Relaxed surfaces of Sc5Ir4Au2K (P4/mmm)

Miller indices refer to the conventional cell with roughly a = 3.2 Å, c = 21.4 Å. A slab's termination, or an adsorbate's site, needn't be the most stable one. Unless it was free, the lattice is the bulk crystal's, which may come from another functional.

A (001) slab (4 Au, 8 Ir, 2 K and 10 Sc atoms), relaxed in PBEsol:
24
Lattice="4.4964 0 0 0 4.4964 0 0 0 37.0409" pbc="T T F"
K 0 0 7.865
Au 2.248 0 10.303
Au 0 2.248 10.303
Sc 0 0 12.026
Sc 2.248 2.248 12.012
Ir 2.248 0 13.647
Ir 0 2.248 13.647
Sc 0 0 15.288
Sc 2.248 2.248 15.286
Ir 2.248 0 16.902
Ir 0 2.248 16.902
Sc 0 0 18.521
Sc 2.248 2.248 18.52
Ir 2.248 0 20.139
Ir 0 2.248 20.139
Sc 0 0 21.755
Sc 2.248 2.248 21.753
Ir 2.248 0 23.394
Ir 0 2.248 23.394
Sc 0 0 25.028
Sc 2.248 2.248 25.015
Au 2.248 0 26.738
Au 0 2.248 26.738
K 2.248 2.248 29.176

A (110) slab (10 Au, 20 Ir, 5 K and 25 Sc atoms), relaxed in PBEsol:
60
Lattice="4.4964 0 0 0 21.4809 0 0 0 24.5529" pbc="T T F"
K 0 10.74 6.756
Sc 0 0 7.675
Sc 0 3.156 7.681
Sc 0 6.247 7.681
Sc 0 15.234 7.681
Sc 0 18.325 7.681
Au 2.248 7.975 7.779
Au 2.248 13.506 7.779
Ir 2.248 1.583 7.915
Ir 2.248 19.898 7.915
Ir 2.248 4.787 7.954
Ir 2.248 16.694 7.954
K 2.248 10.74 9.698
Au 0 8.096 9.89
Au 0 13.385 9.89
Sc 2.248 0 10.007
Ir 0 1.591 10.015
Sc 2.248 3.171 10.016
Ir 0 4.801 10.04
Sc 2.248 6.377 10.022
Sc 2.248 15.104 10.022
Ir 0 16.68 10.04
Sc 2.248 18.31 10.016
Ir 0 19.889 10.015
Sc 0 0 12.276
Ir 2.248 1.593 12.276
Sc 0 3.189 12.276
Ir 2.248 4.832 12.276
Sc 0 6.44 12.276
Au 2.248 8.164 12.276
K 0 10.74 12.276
Au 2.248 13.317 12.276
Sc 0 15.041 12.276
Ir 2.248 16.649 12.276
Sc 0 18.292 12.276
Ir 2.248 19.888 12.276
Sc 2.248 0 14.546
Ir 0 1.591 14.538
Sc 2.248 3.171 14.536
Ir 0 4.801 14.513
Sc 2.248 6.377 14.531
Sc 2.248 15.104 14.531
Ir 0 16.68 14.513
Sc 2.248 18.31 14.536
Ir 0 19.889 14.538
Au 0 8.096 14.663
Au 0 13.385 14.663
K 2.248 10.74 14.855
Ir 2.248 1.583 16.638
Ir 2.248 4.787 16.599
Ir 2.248 16.694 16.599
Ir 2.248 19.898 16.638
Au 2.248 7.975 16.774
Au 2.248 13.506 16.774
Sc 0 0 16.878
Sc 0 3.156 16.872
Sc 0 6.247 16.872
Sc 0 15.234 16.872
Sc 0 18.325 16.872
K 0 10.74 17.797

A (214) slab (16 Au, 32 Ir, 8 K and 40 Sc atoms), relaxed in PBEsol:
96
Lattice="7.1095 0 0 2.8438 22.2211 0 0 0 26.2964" pbc="T T F"
K 6.191 9.658 6.627
Sc 1.491 6.575 7.943
Sc 2.996 19.233 7.942
Ir 6.558 5.042 8.01
Sc 4.267 0.269 8.332
Au 3.413 8.665 8.25
Au 7.737 14.403 8.44
Ir 5.038 20.761 8.377
Ir 6.322 1.985 8.803
Sc 1.463 3.583 8.762
K 3.109 11.909 8.8
Sc 2.894 16.047 8.778
Ir 3.432 5.421 9.198
Sc 5.588 7.081 9.185
Ir 4.812 17.728 9.183
Sc 7.047 19.398 9.178
Au 7.808 8.878 9.382
Ir 9.142 21.094 9.487
Sc 1.324 0.616 9.639
Au 5.045 14.625 9.716
Ir 3.485 2.284 9.967
Sc 7.06 16.467 10.046
Sc 5.613 4.061 10.19
Ir 9.193 18.073 10.327
Ir 7.794 5.833 10.471
K 7.136 11.993 10.593
Sc 2.83 7.526 10.684
Sc 4.249 19.834 10.687
Au 4.926 9.422 10.791
Ir 6.396 21.543 10.848
Sc 5.667 1.044 11.103
Au 2.046 14.909 11.198
Ir 0.703 2.778 11.335
Sc 2.824 4.471 11.572
Sc 4.239 16.697 11.553
Ir 4.985 6.275 11.817
Ir 6.395 18.441 11.776
Sc 7.08 8.008 11.99
Sc 8.511 20.203 11.973
Au 2.149 9.841 12.169
Ir 3.546 21.958 12.226
Sc 2.83 1.434 12.431
K 4.292 12.589 12.352
Au 6.431 15.267 12.594
Ir 4.979 3.175 12.718
Sc 7.1 4.888 12.922
Sc 8.525 17.106 12.883
Ir 3.557 18.833 13.144
Ir 2.131 6.664 13.152
Sc 4.272 8.39 13.414
Sc 5.697 20.608 13.374
Ir 4.974 0.1 13.578
Au 6.366 10.23 13.702
Sc 7.123 1.842 13.865
K 8.505 12.907 13.944
Ir 2.141 3.539 14.07
Au 3.539 15.655 14.128
Sc 4.286 5.293 14.324
Sc 5.717 17.488 14.306
Ir 6.402 7.056 14.521
Ir 7.812 19.221 14.48
Sc 1.448 8.8 14.744
Sc 2.863 21.025 14.725
Ir 2.14 0.498 14.961
Au 3.641 10.588 15.098
Sc 4.286 2.232 15.193
Ir 6.401 3.954 15.448
Au 7.871 16.074 15.505
Sc 1.438 5.663 15.61
Sc 2.857 17.97 15.613
K 5.661 13.504 15.703
Ir 5.003 19.663 15.825
Ir 3.604 7.424 15.969
Sc 7.184 21.435 16.106
Ir 6.469 0.992 16.329
Sc 5.737 9.03 16.25
Au 7.752 10.871 16.581
Sc 1.52 2.659 16.658
Ir 3.655 4.403 16.81
Au 4.989 16.619 16.914
Sc 5.75 6.099 17.118
Ir 7.985 7.768 17.113
Sc 7.209 18.416 17.112
Ir 9.365 20.076 17.098
Ir 3.632 1.291 17.493
Sc 2.793 9.45 17.518
K 2.578 13.588 17.496
Sc 4.225 21.914 17.535
Ir 0.65 4.735 17.919
Au 5.06 11.093 17.857
Sc 5.686 3.007 17.964
Au 2.274 16.832 18.046
Ir 6.239 20.455 18.287
Sc 2.691 6.263 18.354
Sc 4.197 18.922 18.354
K 6.607 15.838 19.669

A (113) slab (10 Au, 20 Ir, 5 K and 25 Sc atoms), relaxed in PBEsol with the first 29 atoms held:
60
Lattice="4.4964 0 0 2.2482 22.5149 0 0 0 29.0451" pbc="T T F"
Au 4.496 10.663 12.07
Sc 4.496 3.489 12.174
Sc 4.496 19.147 12.378
Sc 2.248 12.291 12.581
Au 2.248 5.117 12.685
Ir 2.248 20.689 12.862
Ir 4.496 13.835 13.066
Sc 4.496 22.225 13.344
K 4.496 7.553 13.45
Sc 2.248 15.397 13.556
Ir 4.496 1.272 13.834
Ir 4.496 16.933 14.039
Au 2.248 9.989 14.215
Sc 2.248 2.816 14.319
Sc 2.248 18.474 14.523
Sc 4.496 11.617 14.726
Au 4.496 4.444 14.83
Ir 4.496 20.015 15.006
Ir 2.248 13.161 15.211
Sc 2.248 21.551 15.489
K 2.248 6.88 15.595
Sc 4.496 14.723 15.701
Ir 2.248 0.598 15.979
Ir 2.248 16.259 16.184
Au 4.496 9.316 16.36
Sc 4.496 2.142 16.464
Sc 4.496 17.8 16.667
Sc 2.248 10.944 16.871
Au 2.248 3.77 16.975
Au 4.496 12.695 7.719
K 4.496 9.663 7.912
Sc 2.248 14.121 8.256
Ir 4.496 15.372 8.97
Sc 2.248 16.978 9.215
Au 2.248 11.602 9.714
Ir 4.496 18.35 9.914
Sc 2.248 19.946 10.18
Sc 4.496 13.118 10.435
K 2.248 8.384 10.937
Ir 2.248 14.593 10.943
Ir 4.496 21.356 10.887
Sc 4.496 0.46 11.151
Sc 4.496 16.149 11.434
Ir 2.248 1.946 11.907
Ir 2.248 17.649 11.906
Ir 4.496 12.49 17.135
Ir 2.248 19.301 17.145
Sc 4.496 20.798 17.622
Sc 2.248 13.981 17.898
Ir 2.248 22.342 18.102
Ir 4.496 15.602 18.156
Sc 2.248 1.307 18.561
K 4.496 5.961 18.6
Sc 2.248 17.03 18.871
Ir 4.496 18.619 19.135
Au 4.496 2.836 19.236
Sc 2.248 20.032 19.846
Ir 4.496 21.642 20.076
Sc 4.496 0.442 20.781
Au 2.248 2.182 21.065

A (113) slab (16 Au, 32 Ir, 8 K and 40 Sc atoms), relaxed in PBEsol with the first 27 atoms held:
96
Lattice="4.4964 0 0 2.2482 22.5149 0 0 0 35.48" pbc="T T F"
Sc 2.248 21.551 15.489
K 2.248 6.88 15.595
Sc 4.496 14.723 15.701
Ir 2.248 0.598 15.979
Ir 2.248 16.259 16.184
Au 4.496 9.316 16.36
Sc 4.496 2.142 16.464
Sc 4.496 17.8 16.667
Sc 2.248 10.944 16.871
Au 2.248 3.77 16.975
Ir 2.248 19.342 17.151
Ir 4.496 12.488 17.356
Sc 4.496 20.878 17.634
K 4.496 6.206 17.74
Sc 2.248 14.05 17.846
Ir 2.248 22.44 18.124
Ir 4.496 15.586 18.329
Au 2.248 8.642 18.505
Sc 2.248 1.469 18.609
Sc 2.248 17.127 18.812
Sc 4.496 10.27 19.016
Au 4.496 3.097 19.12
Ir 4.496 18.668 19.296
Ir 2.248 11.814 19.501
Sc 2.248 20.204 19.779
K 2.248 5.533 19.885
Sc 4.496 13.376 19.991
K 4.496 9.734 7.746
Au 4.496 12.772 7.683
Sc 2.248 14.209 8.207
Ir 4.496 15.436 8.976
Sc 2.248 17.017 9.233
Au 2.248 11.683 9.61
Ir 4.496 18.384 9.951
Sc 2.248 19.952 10.199
Sc 4.496 13.181 10.383
K 2.248 8.514 10.79
Ir 2.248 14.65 10.936
Ir 4.496 21.355 10.889
Sc 4.496 0.428 11.125
Sc 4.496 16.188 11.455
Ir 2.248 1.883 11.862
Au 4.496 10.751 11.943
Ir 2.248 17.682 11.942
Sc 4.496 3.375 12.024
Sc 4.496 19.206 12.412
Sc 2.248 12.362 12.493
Au 2.248 4.989 12.601
Ir 2.248 20.718 12.892
Ir 4.496 13.854 13.076
K 4.496 7.537 13.232
Sc 4.496 22.235 13.349
Sc 2.248 15.425 13.564
Ir 4.496 1.261 13.855
Au 2.248 10.015 14.124
Ir 4.496 16.948 14.093
Sc 2.248 2.778 14.292
Sc 2.248 18.494 14.535
Au 4.496 4.418 14.719
Sc 4.496 11.633 14.681
Ir 4.496 20.019 15.054
Ir 2.248 13.149 15.193
Ir 4.496 21.774 20.272
Ir 2.248 14.911 20.429
Sc 4.496 0.786 20.783
Au 4.496 7.993 20.777
Sc 4.496 16.433 20.949
Sc 2.248 9.643 21.192
Au 2.248 2.409 21.343
Ir 2.248 17.977 21.389
Ir 4.496 11.163 21.628
Sc 4.496 19.494 21.911
Sc 2.248 12.704 22.135
K 4.496 4.863 22.427
Ir 2.248 21.063 22.368
Ir 4.496 14.219 22.595
Sc 2.248 0.053 22.937
Au 2.248 7.449 22.898
Sc 2.248 15.731 23.078
Au 4.496 1.676 23.51
Sc 4.496 9.063 23.459
Ir 4.496 17.253 23.549
Ir 2.248 10.549 23.623
Sc 2.248 18.742 24.033
Sc 4.496 12.008 24.363
Ir 4.496 20.272 24.526
Ir 2.248 13.591 24.598
Sc 2.248 21.737 25.015
Sc 4.496 15.009 25.295
K 2.248 3.782 25.354
Ir 2.248 16.573 25.541
Au 2.248 0.707 25.72
Sc 4.496 17.978 26.27
Ir 2.248 19.563 26.501
Sc 4.496 20.848 27.252
Au 4.496 0.056 27.535

A (112) slab (10 Au, 20 Ir, 5 K and 25 Sc atoms), relaxed in PBEsol with the first 26 atoms held:
60
Lattice="4.4964 0 0 0 21.9464 0 0 0 27.7169" pbc="T T F"
K 2.248 9.131 11.658
Sc 0 20.104 11.658
Ir 2.248 21.685 11.989
Au 0 11.63 12.181
Sc 0 1.314 12.319
Sc 2.248 13.3 12.531
Ir 2.248 2.917 12.654
Ir 0 14.884 12.862
Sc 0 4.501 12.986
Sc 2.248 16.486 13.198
Au 2.248 6.171 13.335
Ir 0 18.062 13.527
K 0 8.67 13.858
Sc 2.248 19.643 13.858
Ir 0 21.225 14.189
Au 2.248 11.169 14.382
Sc 2.248 0.854 14.519
Sc 0 12.839 14.731
Ir 0 2.456 14.855
Ir 2.248 14.423 15.063
Sc 2.248 4.04 15.186
Sc 0 16.026 15.398
Au 0 5.71 15.536
Ir 2.248 17.601 15.728
K 2.248 8.21 16.059
Sc 0 19.183 16.059
Au 0 12.966 7.824
Sc 2.248 14.58 8.077
Ir 0 15.93 8.645
K 0 9.864 8.678
Sc 2.248 17.565 8.718
Ir 0 19.031 9.283
Sc 2.248 20.635 9.386
Au 2.248 12.25 9.841
Ir 0 0.178 9.952
Sc 2.248 1.786 10.042
Sc 0 13.889 10.348
Ir 0 3.343 10.648
Sc 2.248 4.84 10.694
Ir 2.248 15.413 10.68
Sc 0 17.012 11.006
Au 0 6.524 11.087
Ir 2.248 18.554 11.332
Ir 2.248 20.733 16.385
Au 0 10.817 16.63
Sc 0 0.328 16.711
Ir 2.248 1.927 17.037
Sc 2.248 12.5 17.022
Ir 0 13.997 17.069
Sc 0 3.451 17.369
Sc 2.248 15.554 17.674
Ir 0 17.162 17.765
Au 2.248 5.091 17.876
Sc 2.248 18.652 18.331
Ir 0 20.255 18.433
K 0 7.476 19.039
Sc 2.248 21.722 18.999
Ir 0 1.41 19.072
Sc 2.248 2.76 19.64
Au 0 4.374 19.893

A (111) slab (10 Au, 20 Ir, 5 K and 25 Sc atoms), relaxed in PBEsol with the first 22 atoms held:
60
Lattice="4.4964 0 0 2.2482 21.5982 0 0 0 26.4742" pbc="T T F"
Sc 2.248 2.506 11.204
Ir 4.496 4.134 11.374
Sc 2.248 5.744 11.543
Au 4.496 7.441 11.72
K 2.248 9.98 11.986
Au 4.496 12.519 12.252
Sc 2.248 14.217 12.43
Ir 4.496 15.826 12.598
Sc 2.248 17.454 12.768
Ir 4.496 19.055 12.936
Sc 2.248 20.662 13.104
Ir 2.248 0.671 13.272
Sc 4.496 2.272 13.44
Ir 2.248 3.9 13.61
Sc 4.496 5.509 13.779
Au 2.248 7.207 13.956
K 4.496 9.746 14.222
Au 2.248 12.285 14.488
Sc 4.496 13.983 14.666
Ir 2.248 15.592 14.834
Sc 4.496 17.22 15.004
Ir 2.248 18.821 15.172
Au 4.496 13.34 7.854
Sc 2.248 15.017 7.884
Sc 2.248 18.064 8.207
Ir 4.496 16.432 8.306
Sc 2.248 21.19 8.549
Ir 4.496 19.592 8.618
K 4.496 10.147 8.765
Sc 4.496 2.733 8.88
Ir 2.248 1.135 8.954
Sc 4.496 5.813 9.228
Ir 2.248 4.332 9.331
Au 2.248 7.532 9.517
Au 2.248 12.887 9.872
Sc 4.496 14.585 10.211
Ir 2.248 16.141 10.376
Sc 4.496 17.766 10.536
Ir 2.248 19.334 10.702
Sc 4.496 20.928 10.865
Ir 4.496 0.919 11.037
Sc 4.496 20.399 15.346
Ir 4.496 0.395 15.504
Sc 2.248 1.964 15.671
Ir 4.496 3.589 15.821
Sc 2.248 5.157 16.009
Au 4.496 6.839 16.377
Au 4.496 12.192 16.704
Ir 4.496 15.391 16.879
Sc 2.248 13.906 16.982
K 2.248 9.502 17.123
Sc 2.248 16.995 17.323
Ir 4.496 18.593 17.255
Ir 2.248 0.147 17.592
Sc 2.248 20.14 17.659
Ir 2.248 3.321 17.898
Sc 4.496 1.669 17.991
Sc 4.496 4.717 18.308
Au 2.248 6.37 18.522
K 4.496 7.872 20.383

A (215) slab (16 Au, 32 Ir, 8 K and 40 Sc atoms), relaxed in PBEsol with the first 36 atoms held:
96
Lattice="7.1095 0 0 0 22.6268 0 0 0 26.1917" pbc="T T F"
Sc 2.844 7.94 11.143
K 0 12.43 11.155
Sc 4.266 16.921 11.166
Au 4.977 9.783 11.282
Ir 6.399 18.681 11.333
Sc 1.422 20.458 11.493
Ir 3.555 22.21 11.662
Sc 5.688 1.34 11.83
Ir 0.711 3.097 11.997
Sc 2.844 4.849 12.166
Ir 4.977 6.627 12.327
Au 6.399 15.524 12.377
Sc 0 8.386 12.493
K 4.266 12.877 12.505
Sc 1.422 17.368 12.516
Au 2.133 10.23 12.632
Ir 3.555 19.127 12.683
Sc 5.688 20.905 12.843
Ir 0.711 0.03 13.012
Sc 2.844 1.787 13.18
Ir 4.977 3.544 13.347
Sc 0 5.296 13.516
Ir 2.133 7.074 13.676
Au 3.555 15.971 13.727
Sc 4.266 8.833 13.843
K 1.422 13.324 13.854
Sc 5.688 17.815 13.866
Au 6.399 10.677 13.982
Ir 0.711 19.574 14.032
Sc 2.844 21.352 14.193
Ir 4.977 0.477 14.362
Sc 0 2.234 14.529
Ir 2.133 3.991 14.697
Sc 4.266 5.743 14.866
Ir 6.399 7.52 15.026
Au 0.711 16.418 15.077
K 6.181 10.581 7.43
Sc 0.122 0.12 7.854
Ir 2.195 1.705 8.216
Sc 4.259 3.44 8.151
Au 0.61 14.352 8.397
Sc 2.821 16.376 8.363
Sc 1.459 6.762 8.46
Ir 6.418 5.266 8.571
Au 3.415 8.835 8.645
Sc 0.04 19.481 8.783
Ir 5.001 17.748 8.898
Sc 4.196 0.362 9.104
K 2.927 12.032 9.129
Ir 1.947 21.326 9.071
Ir 6.291 2.099 9.317
Sc 1.345 3.844 9.404
Au 4.943 14.784 9.385
Ir 3.459 5.63 9.697
Sc 5.586 7.375 9.7
Au 0.686 9.175 9.844
Sc 7.077 16.532 9.813
Ir 2.076 18.197 10.016
Sc 4.199 19.988 10.013
Ir 6.344 21.717 10.256
Sc 1.399 0.873 10.533
Ir 3.561 2.631 10.652
Sc 5.677 4.378 10.841
Au 2.188 15.095 10.832
Ir 0.714 6.198 11.008
Sc 1.439 9.247 15.191
Sc 2.857 18.336 15.192
Ir 4.989 20.046 15.338
Sc 0.02 21.843 15.52
Au 3.493 11.095 15.574
Ir 2.153 0.971 15.683
Sc 4.339 2.734 15.891
K 5.666 13.843 15.876
Ir 6.467 4.53 16.031
Sc 1.496 6.207 16.302
Ir 3.632 7.955 16.358
Au 4.982 17.028 16.499
Sc 5.705 9.637 16.565
Sc 0.084 18.824 16.606
Ir 2.228 20.577 16.683
Ir 6.548 1.413 16.966
Au 0.775 11.325 16.986
Sc 4.342 22.376 16.991
Ir 3.659 4.884 17.191
Sc 1.376 3.23 17.287
Ir 0.669 8.4 17.464
Sc 5.684 6.628 17.579
Au 2.291 17.402 17.678
K 2.446 14.106 17.787
Ir 6.416 20.927 17.829
Sc 4.28 19.434 17.862
Sc 2.874 9.714 18.038
Ir 3.399 1.887 18.104
Sc 1.411 0.14 18.179
Au 4.995 11.578 18.247
K 0.863 19.267 20.08

A (213) slab (16 Au, 32 Ir, 8 K and 40 Sc atoms), relaxed in PBEsol with the first 39 atoms held:
96
Lattice="7.1095 0 0 -1.4219 21.9003 0 0 0 27.5953" pbc="T T F"
Sc 1.422 5.102 11.586
Au 0.711 15.393 11.716
Ir 6.399 0.216 11.831
Ir 3.555 6.847 11.964
Sc 2.844 17.205 12.081
Sc 1.422 1.939 12.214
Sc 5.688 8.572 12.346
Ir 4.977 18.931 12.464
Ir 3.555 3.662 12.596
Au 0.711 10.385 12.711
Sc 0 20.675 12.842
K 2.844 13.027 12.911
Sc 5.688 5.379 12.98
Au 4.977 15.67 13.111
Ir 3.555 0.493 13.226
Ir 0.711 7.124 13.359
Sc 0 17.482 13.476
Sc 5.688 2.216 13.608
Sc 2.844 8.849 13.741
Ir 2.133 19.208 13.858
Ir 0.711 3.939 13.991
Au 4.977 10.661 14.106
Sc 4.266 20.952 14.237
K 0 13.304 14.306
Sc 2.844 5.656 14.375
Au 2.133 15.947 14.506
Ir 0.711 0.769 14.62
Ir 4.977 7.401 14.753
Sc 4.266 17.759 14.871
Sc 2.844 2.493 15.003
Sc 0 9.126 15.135
Ir -0.711 19.485 15.253
Ir 4.977 4.216 15.386
Au 2.133 10.938 15.5
Sc 1.422 21.229 15.631
K 4.266 13.581 15.7
Sc 0 5.933 15.77
Au -0.711 16.224 15.9
Ir 4.977 1.046 16.015
K 4.793 10.667 7.075
Ir 5.171 6.014 8.108
Sc 0.084 7.523 8.154
Au 2.038 9.528 8.629
Ir 5.127 2.852 8.718
Sc 0.078 4.466 8.761
Au -0.706 15.16 8.896
Ir 2.05 6.296 9.311
K 1.658 12.711 9.255
Sc 1.463 16.998 9.28
Ir 3.692 21.527 9.33
Sc 0.028 1.323 9.368
Sc 4.211 7.918 9.46
Au 6.415 9.688 9.796
Ir 2.043 3.075 9.917
Ir 3.537 18.431 9.908
Sc 5.746 20.076 9.965
Au 3.544 15.321 10.118
Sc 4.214 4.77 10.159
Ir 0.599 21.817 10.538
Ir 6.39 6.552 10.627
Sc 5.641 17.029 10.648
Sc 4.216 1.612 10.764
Sc 1.416 8.228 10.975
K 5.668 12.703 11.011
Ir 0.667 18.603 11.116
Ir 6.397 3.368 11.234
Au 3.538 10.084 11.232
Sc 2.79 20.395 11.422
Ir 2.183 7.66 16.214
Sc 1.414 18.101 16.249
Sc 0.029 2.771 16.353
Sc 4.291 9.252 16.609
Ir 3.541 19.756 16.61
Ir 2.202 4.511 16.856
Au 6.294 11.137 17.013
Sc 5.684 21.517 16.955
Sc 4.346 6.203 17.277
Ir 6.512 7.952 17.381
Au 3.552 16.657 17.389
Ir 2.17 1.362 17.47
K 1.325 13.731 17.684
Sc 5.769 18.406 17.783
Sc 4.34 3.081 17.862
Sc 1.339 9.649 17.865
Ir 6.496 4.714 18.041
Ir 0.774 20.166 17.963
Au 3.63 11.386 18.143
Sc 4.297 0.003 18.468
Sc 1.219 6.46 18.498
Au 0.822 16.786 18.573
Ir 6.515 1.558 18.658
Sc 1.252 3.268 19.133
Sc 2.735 18.85 19.074
Ir 4.833 20.347 19.144
K 5.174 14.82 19.521
Sc 1.223 -0.001 19.712

A (210) slab (16 Au, 32 Ir, 8 K and 40 Sc atoms), relaxed in PBEsol with the first 30 atoms held:
96
Lattice="7.1095 0 0 0 21.4809 0 0 0 26.9352" pbc="T T F"
Ir 6.399 1.616 12.046
Ir 6.399 4.863 12.046
Au 6.399 8.187 12.046
Au 6.399 13.294 12.046
Ir 6.399 16.618 12.046
Ir 6.399 19.865 12.046
Sc 1.422 0 12.757
Sc 1.422 3.225 12.757
Sc 1.422 6.481 12.757
K 1.422 10.74 12.757
Sc 1.422 15 12.757
Sc 1.422 18.256 12.757
Ir 3.555 1.616 13.468
Ir 3.555 4.863 13.468
Au 3.555 8.187 13.468
Au 3.555 13.294 13.468
Ir 3.555 16.618 13.468
Ir 3.555 19.865 13.468
Sc 5.688 0 14.179
Sc 5.688 3.225 14.179
Sc 5.688 6.481 14.179
K 5.688 10.74 14.179
Sc 5.688 15 14.179
Sc 5.688 18.256 14.179
Ir 0.711 1.616 14.889
Ir 0.711 4.863 14.889
Au 0.711 8.187 14.889
Au 0.711 13.294 14.889
Ir 0.711 16.618 14.889
Ir 0.711 19.865 14.889
K 3.532 11.245 7.288
Au 0.738 13.458 7.885
Ir 0.852 1.66 8.098
Ir 0.88 4.842 8.132
Sc 2.931 3.199 8.445
Sc 2.866 0.057 8.49
Sc 2.893 6.317 8.464
Sc 2.969 15.035 8.564
Sc 3.024 18.27 8.569
Au 5.146 13.43 9.098
K 0.175 10.513 9.221
Ir 4.879 1.558 9.294
Ir 4.885 4.878 9.341
Au 4.813 8.198 9.28
Ir 4.841 19.886 9.344
Ir 4.859 16.623 9.388
Sc 7.024 6.466 9.794
Sc 7.087 15.206 9.842
Sc 7.009 18.298 9.826
Sc 7.057 21.445 9.8
Sc 7.042 3.209 9.899
Au 2.113 8.108 10.531
Au 2.035 13.346 10.589
Ir 2.083 16.66 10.572
Ir 2.061 19.85 10.575
Ir 2.109 1.597 10.655
Ir 2.116 4.848 10.682
K 4.248 10.841 11.044
Sc 4.242 0 11.347
Sc 4.244 3.202 11.326
Sc 4.258 6.425 11.344
Sc 4.256 15.01 11.358
Sc 4.244 18.278 11.382
Sc 2.868 0 15.588
Sc 2.866 3.203 15.554
Sc 2.854 6.471 15.577
Sc 2.851 15.056 15.591
Sc 2.866 18.279 15.609
K 2.862 10.64 15.891
Au 5.075 8.135 16.346
Ir 4.993 16.633 16.254
Ir 5.001 19.883 16.281
Ir 5.048 1.631 16.36
Ir 5.027 4.821 16.363
Au 4.997 13.373 16.404
Sc 0.068 18.271 17.036
Sc 0.052 0.036 17.135
Sc 0.101 3.183 17.109
Sc 0.022 6.275 17.093
Sc 0.085 15.014 17.141
Ir 2.25 4.858 17.547
Ir 2.268 1.595 17.591
Ir 2.224 16.603 17.594
Ir 2.231 19.923 17.641
K 6.935 10.968 17.714
Au 2.296 13.283 17.655
Au 1.963 8.051 17.837
Sc 4.085 3.21 18.366
Sc 4.141 6.446 18.372
Sc 4.244 21.424 18.445
Sc 4.216 15.164 18.471
Sc 4.178 18.282 18.49
Ir 6.229 16.639 18.803
Ir 6.257 19.821 18.837
Au 6.371 8.023 19.05
K 3.578 10.236 19.648
